Relaxed structures: Ti10VSb5

One point defect at a time was put into Ti10VSb5: Ti vacancy (6-fold site); Ti vacancy (15-fold site); Sb vacancy (next to 10 Ti). The perfect cell has 32 atoms. Its lattice was held, and the atoms relaxed.

A neutral Ti vacancy (6-fold site) in Ti10VSb5 (C2), 32-atom cell, relaxed in r2SCAN:
{"group": "C2", "cell": {"a": 11.743, "b": 10.488, "c": 10.567, "beta": 116.74}, "sites": [["Sb", "2a", 0, 0.9975, 0], ["Sb", "2b", 0, 0.0016, 0.5], ["Sb", "4c", 0.153, 0.6546, 0.4651], ["Sb", "4c", 0.1535, 0.3414, 0.6881], ["Sb", "4c", 0.1613, 0.3393, 0.2076], ["Sb", "4c", 0.1622, 0.6652, 0.9547], ["Ti", "2a", 0, 0.5024, 0], ["Ti", "4c", 0.0026, 0.5005, 0.7499], ["Ti", "4c", 0.0761, 0.216, 0.9029], ["Ti", "4c", 0.078, 0.7875, 0.672], ["Ti", "4c", 0.0805, 0.783, 0.1762], ["Ti", "4c", 0.0824, 0.2117, 0.4074], ["Ti", "4c", 0.2122, 0.9198, 0.4753], ["Ti", "4c", 0.2132, 0.076, 0.237], ["Ti", "4c", 0.2169, 0.0794, 0.7396], ["Ti", "4c", 0.2189, 0.9252, 0.9787], ["V", "4c", 0.0005, 0.9996, 0.7506]]}

A neutral Ti vacancy (6-fold site) in Ti10VSb5 (C2), 32-atom cell, relaxed in PBEsol:
{"group": "C2", "cell": {"a": 11.642, "b": 10.407, "c": 10.436, "beta": 116.63}, "sites": [["Sb", "2a", 0, 0.9972, 0], ["Sb", "2b", 0, 0.0016, 0.5], ["Sb", "4c", 0.1518, 0.3418, 0.6865], ["Sb", "4c", 0.152, 0.6533, 0.4651], ["Sb", "4c", 0.1626, 0.3384, 0.2075], ["Sb", "4c", 0.1628, 0.6674, 0.9563], ["Ti", "2a", 0, 0.5026, 0], ["Ti", "4c", 0.0029, 0.5005, 0.7541], ["Ti", "4c", 0.0753, 0.2163, 0.9023], ["Ti", "4c", 0.0774, 0.7875, 0.6723], ["Ti", "4c", 0.0814, 0.7825, 0.1771], ["Ti", "4c", 0.0832, 0.2113, 0.4071], ["Ti", "4c", 0.2126, 0.919, 0.476], ["Ti", "4c", 0.2141, 0.0755, 0.2367], ["Ti", "4c", 0.2176, 0.0797, 0.7391], ["Ti", "4c", 0.2204, 0.9265, 0.9804], ["V", "4c", 0.0002, 0.9995, 0.7503]]}

A neutral Ti vacancy (15-fold site) in Ti10VSb5 (C2), 32-atom cell, relaxed in r2SCAN:
31
Lattice="-5.2439 -5.2439 -2.6418 5.2439 -5.2439 -2.6416 0.0001 0 10.5668" pbc="T T T"
Ti -0.001 -5.195 -2.597
Ti -2.887 -6.101 -1.452
Ti 2.933 -4.443 -1.392
Sb -1.807 -3.526 -1.347
Ti -0.787 -8.218 -1.199
Sb 1.704 -6.931 -1.225
V 0.003 -10.468 -0.025
Sb -5.185 -5.194 -0.047
Ti -0.058 -5.198 -0.015
V -0.023 -0.075 -0.01
Ti -0.81 -2.273 1.2
Ti 0.766 -8.209 1.272
Sb -1.726 -6.963 1.32
Sb 1.694 -3.553 1.322
Ti 2.978 -6.035 1.399
Ti -2.917 -4.444 1.416
Ti -0.039 -5.232 2.643
Sb 1.694 -6.953 3.941
Ti -2.949 -6.041 3.875
Ti 2.963 -4.464 3.882
Sb -1.734 -3.523 3.965
Ti 0.775 -2.293 4.043
Ti -0.78 -8.242 4.066
Ti -0.024 -5.175 5.281
Ti -0.804 -2.298 6.52
Sb -1.604 -6.988 6.592
Ti -2.952 -4.465 6.648
Sb 1.718 -3.531 6.601
Ti 3.009 -6.024 6.731
Sb 0.006 -0.019 7.914
Ti 0.807 -2.285 9.331

A neutral Ti vacancy (15-fold site) in Ti10VSb5 (C2), 32-atom cell, relaxed in PBEsol:
31
Lattice="-5.2038 -5.2037 -2.609 5.2037 -5.2037 -2.6088 0.0003 0 10.4356" pbc="T T T"
Sb 0.068 -10.329 -2.66
Ti -0.003 -5.149 -2.563
Ti -2.866 -6.055 -1.431
Ti 2.899 -4.416 -1.376
Sb -1.815 -3.491 -1.328
Ti -0.788 -8.151 -1.173
Sb 1.694 -6.889 -1.21
V 0.008 -10.386 -0.028
Ti -0.061 -5.162 -0.025
V -0.026 -0.074 -0.016
Ti -0.799 -2.241 1.192
Ti 0.765 -8.142 1.264
Sb -1.716 -6.917 1.309
Sb 1.679 -3.526 1.309
Ti 2.966 -5.983 1.376
Ti -2.884 -4.412 1.397
Ti -0.035 -5.203 2.616
Ti -2.916 -5.993 3.836
Ti 2.934 -4.429 3.837
Sb 1.69 -6.909 3.897
Sb -1.719 -3.49 3.914
Ti -0.768 -8.182 4.009
Ti 0.767 -2.262 3.979
Ti -0.021 -5.141 5.223
Ti -0.799 -2.287 6.438
Sb -1.592 -6.951 6.516
Sb 1.71 -3.492 6.514
Ti 2.969 -5.973 6.641
Ti -2.929 -4.444 6.562
Sb 0.002 -0.025 7.81
Ti 0.799 -2.273 9.213

A neutral Sb vacancy (next to 10 Ti) in Ti10VSb5 (C2), 32-atom cell, relaxed in r2SCAN:
31
Lattice="-5.2439 -5.2439 -2.6418 5.2439 -5.2439 -2.6416 0.0001 0 10.5668" pbc="T T T"
Ti 0.765 -8.22 -4.029
Ti -2.974 -6.037 -1.463
Ti 2.927 -4.406 -1.43
Ti -0.789 -8.201 -1.256
Sb 1.725 -6.976 -1.306
Sb -1.732 -3.515 -1.324
Sb 5.212 -5.26 -0.015
Ti -0.011 -5.247 -0.047
Ti 0.807 -8.24 1.248
Sb 1.727 -3.558 1.287
Ti -0.802 -2.336 1.266
Sb -1.697 -6.979 1.357
Ti 2.941 -6.12 1.417
Ti -2.984 -4.488 1.419
Ti 0.028 -5.231 2.625
Ti -3.149 -6.298 3.813
Ti 2.954 -4.452 3.863
Ti -0.982 -8.348 4.035
Sb 1.611 -6.926 4.023
Sb -1.703 -3.701 4.047
Ti 0.781 -2.29 4.001
V -0.025 -0.027 5.269
Ti 0.602 -4.693 5.546
Sb -1.659 -6.835 6.45
Ti -0.808 -2.291 6.498
Ti 2.938 -5.998 6.71
Ti -3.015 -4.414 6.697
V 5.209 -5.236 7.914
Ti 0.099 -5.145 7.913
Sb -0.021 -0.034 7.913
Ti 0.802 -2.286 9.34

A neutral Sb vacancy (next to 10 Ti) in Ti10VSb5 (C2), 32-atom cell, relaxed in PBEsol:
31
Lattice="-5.2038 -5.2037 -2.609 5.2037 -5.2037 -2.6088 0.0003 0 10.4356" pbc="T T T"
Ti 0.762 -8.152 -3.969
Ti -2.945 -5.986 -1.437
Ti 2.914 -4.364 -1.409
Ti -0.776 -8.13 -1.253
Sb 1.725 -6.923 -1.287
Sb -1.723 -3.472 -1.309
Ti -0.009 -5.201 -0.054
Sb 5.174 -5.223 -0.013
Ti 0.799 -8.169 1.235
Sb -1.69 -6.929 1.323
Sb 1.725 -3.528 1.269
Ti -0.788 -2.328 1.256
Ti 2.917 -6.077 1.397
Ti -2.955 -4.455 1.396
Ti 0.022 -5.192 2.583
Ti -3.12 -6.255 3.763
Ti 2.927 -4.423 3.813
Ti 0.771 -2.284 3.949
Ti -0.974 -8.271 3.982
Sb 1.599 -6.879 3.969
Sb -1.7 -3.675 3.997
V -0.027 -0.031 5.205
Ti 0.569 -4.69 5.48
Sb -1.639 -6.773 6.379
Ti -0.81 -2.279 6.425
Ti 2.912 -5.942 6.63
Ti -2.997 -4.379 6.619
V 5.168 -5.197 7.815
Ti 0.098 -5.1 7.83
Sb -0.022 -0.032 7.814
Ti 0.804 -2.27 9.219
